Relaxed surfaces of Eu2TeF2 (I4/mmm)

Miller indices refer to the conventional cell with roughly a = 4.1 Å, c = 13.1 Å. A slab's termination, or an adsorbate's site, needn't be the most stable one. Unless it was free, the lattice is the bulk crystal's, which may come from another functional.

A (103) slab (8 Eu, 8 F and 4 Te atoms, net moment 56 μB), relaxed in r2SCAN:
20
Lattice="4.1151 0 0 -2.0576 8.987 0 0 0 25.9281" pbc="T T F"
F 2.058 2.228 7.771
Eu 0 8.805 8.413
Te 2.058 6.197 8.472
Eu 0 3.354 8.619
F 0 0.894 9.225
F 0 8.541 10.794
Eu 0 6.079 11.236
Te 2.058 3.307 11.418
Eu 0 0.56 11.727
F 2.058 7.125 12.232
F 0 5.703 13.696
Eu 0 3.282 14.201
Te 2.058 0.534 14.51
Eu 2.058 6.749 14.693
F 2.058 4.288 15.135
F 0 2.948 16.703
Eu 0 0.488 17.309
Eu 2.058 4.024 17.515
Te 0 6.631 17.456
F 2.058 1.614 18.157

A (215) slab (14 Eu, 14 F and 7 Te atoms, net moment 98 μB), relaxed in r2SCAN:
35
Lattice="9.2017 0 0 -4.6009 7.9895 0 0 0 25.2397" pbc="T T F"
F -2.761 4.971 7.783
Te 5.67 1.066 8.116
Eu -1.117 3.232 8.069
F -0.098 5.308 8.528
Eu -1.679 7.093 8.51
Eu 4.653 4.184 9.251
F 2.928 5.811 9.329
Te 1.717 2.061 9.444
Eu 8.246 0.002 10.033
F -3.611 6.438 9.975
Eu 1.002 5.249 10.671
F -0.882 6.923 10.764
Te 7.342 3.217 11.194
Eu 4.634 1.158 11.382
F 1.831 7.432 11.548
Eu -2.744 6.296 12.32
F 4.591 7.946 12.31
Te 3.681 4.239 12.62
F 2.77 0.532 12.93
Eu 0.903 2.182 12.92
F 5.531 1.047 13.692
Eu 2.727 7.32 13.858
Te 0.02 5.261 14.046
F 8.243 1.555 14.476
Eu 6.36 3.23 14.569
Eu 3.716 0.487 15.207
F 1.77 2.04 15.264
Te -3.557 6.417 15.796
F 4.433 2.668 15.911
Eu 2.708 4.294 15.989
Eu -0.161 1.385 16.73
F -1.743 3.17 16.712
Te 1.692 7.412 17.123
Eu -0.724 5.246 17.171
F 0.921 3.508 17.457

A (112) slab (8 Eu, 8 F and 4 Te atoms, net moment 56 μB), relaxed in r2SCAN:
20
Lattice="5.8197 0 0 0 7.1506 0 0 0 24.953" pbc="T T F"
Eu 0 4.265 8.044
Te 2.91 5.961 8.368
F 1.352 2.42 8.559
F 4.468 2.42 8.559
Eu 0 0.575 9.302
Eu 2.91 3.032 10.282
F 1.447 1.21 11.173
F 4.373 1.21 11.173
Te 0 4.806 11.199
Eu 2.91 6.476 11.858
Eu 0 1.905 13.095
F 1.463 0.02 13.78
F 4.356 0.02 13.78
Te 2.91 3.575 13.754
Eu 0 5.349 14.671
Eu 2.91 0.656 15.651
F 1.558 5.96 16.394
F 4.262 5.96 16.394
Te 0 2.419 16.585
Eu 2.91 4.116 16.909

A (101) slab (8 Eu, 8 F and 4 Te atoms, net moment 56 μB), relaxed in r2SCAN:
20
Lattice="4.1151 0 0 -2.0576 6.8482 0 0 0 30.0385" pbc="T T F"
Eu 2.058 0.894 8.004
F 0 2.12 8.145
Te 2.058 5.528 9.144
F 2.058 1.832 10.169
Eu 0 3.197 10.416
Eu 0 6.727 11.706
F 0 1.252 12.071
Te 2.058 4.355 13.051
F 2.058 0.637 14.057
Eu 0 1.983 14.433
Eu 0 5.531 15.605
F 0 0.029 15.982
Te 2.058 3.159 16.988
F 0 6.262 17.968
Eu 0 0.787 18.333
Eu 0 4.317 19.623
F 2.058 5.683 19.869
Te 2.058 1.986 20.894
F 0 5.395 21.894
Eu 2.058 6.621 22.034

A (102) slab (12 Eu, 12 F and 6 Te atoms, net moment 84 μB), relaxed in r2SCAN:
30
Lattice="4.1151 0 0 0 15.44 0 0 0 25.6565" pbc="T T F"
Eu 0 6.645 7.931
F 2.058 7.838 8.311
Te 2.058 4.23 8.493
F 2.058 0.39 8.585
Eu 0 1.638 9.247
Eu 2.058 13.628 9.657
Te 0 11.101 10.119
F 0 7.133 10.229
F 0 14.825 10.272
Eu 2.058 8.436 10.753
Eu 0 4.842 11.286
F 2.058 6.113 11.915
Te 2.058 2.205 12.029
F 2.058 13.837 12.029
Eu 0 15.042 12.793
Eu 2.058 11.494 12.864
Te 0 8.891 13.628
F 0 12.698 13.628
F 0 4.983 13.742
Eu 2.058 6.254 14.371
Eu 0 2.66 14.903
F 2.058 3.962 15.427
F 2.058 11.71 15.384
Te 2.058 15.434 15.537
Eu 0 12.908 16
Eu 2.058 9.458 16.41
F 0 10.705 17.072
Te 0 6.865 17.164
F 0 3.258 17.345
Eu 2.058 4.451 17.726

A (219) slab (18 Eu, 18 F and 9 Te atoms, net moment 126 μB), relaxed in r2SCAN:
45
Lattice="9.2017 0 0 -2.7605 10.5474 0 0 0 25.1473" pbc="T T F"
F -0.971 7.797 7.786
Te 1.925 2.632 7.939
Eu -0.027 10.015 7.986
F 1.743 8.453 8.281
Eu 0.817 6.179 8.406
F 4.77 9.371 8.845
Eu 8.405 1.116 9.021
Te 7.376 4.275 9.189
Eu 6.392 7.611 9.406
F -1.824 9.928 9.509
F 3.785 0.159 10
Eu 4.557 2.633 10.007
Te 3.61 5.817 10.298
Eu 2.884 9.105 10.375
F 6.42 0.941 10.482
F 0.034 1.549 11.217
Eu 0.931 3.865 11.187
Te -0.039 7.241 11.429
F 2.795 2.317 11.726
Eu -0.846 10.534 11.751
F 5.491 3.061 12.278
Eu 6.489 5.334 12.348
Te 5.521 8.67 12.574
Eu 7.313 1.459 12.799
F -0.89 3.731 12.869
F 1.806 4.475 13.421
Eu 2.686 6.805 13.396
Te 1.88 10.099 13.719
F 4.567 5.243 13.931
Eu 3.67 2.928 13.96
F 7.383 5.851 14.665
Te 0.991 0.975 14.85
Eu -1.044 8.235 14.772
Eu 0.043 4.16 15.14
F 0.816 6.633 15.147
F 3.665 7.412 15.638
Eu 4.65 9.729 15.741
Te 6.426 2.517 15.958
Eu 5.397 5.676 16.126
F 6.272 7.969 16.302
Eu 3.784 0.614 16.741
F 0.097 8.887 16.867
Te 2.676 4.16 17.208
Eu 1.867 7.325 17.161
F 2.812 9.543 17.362
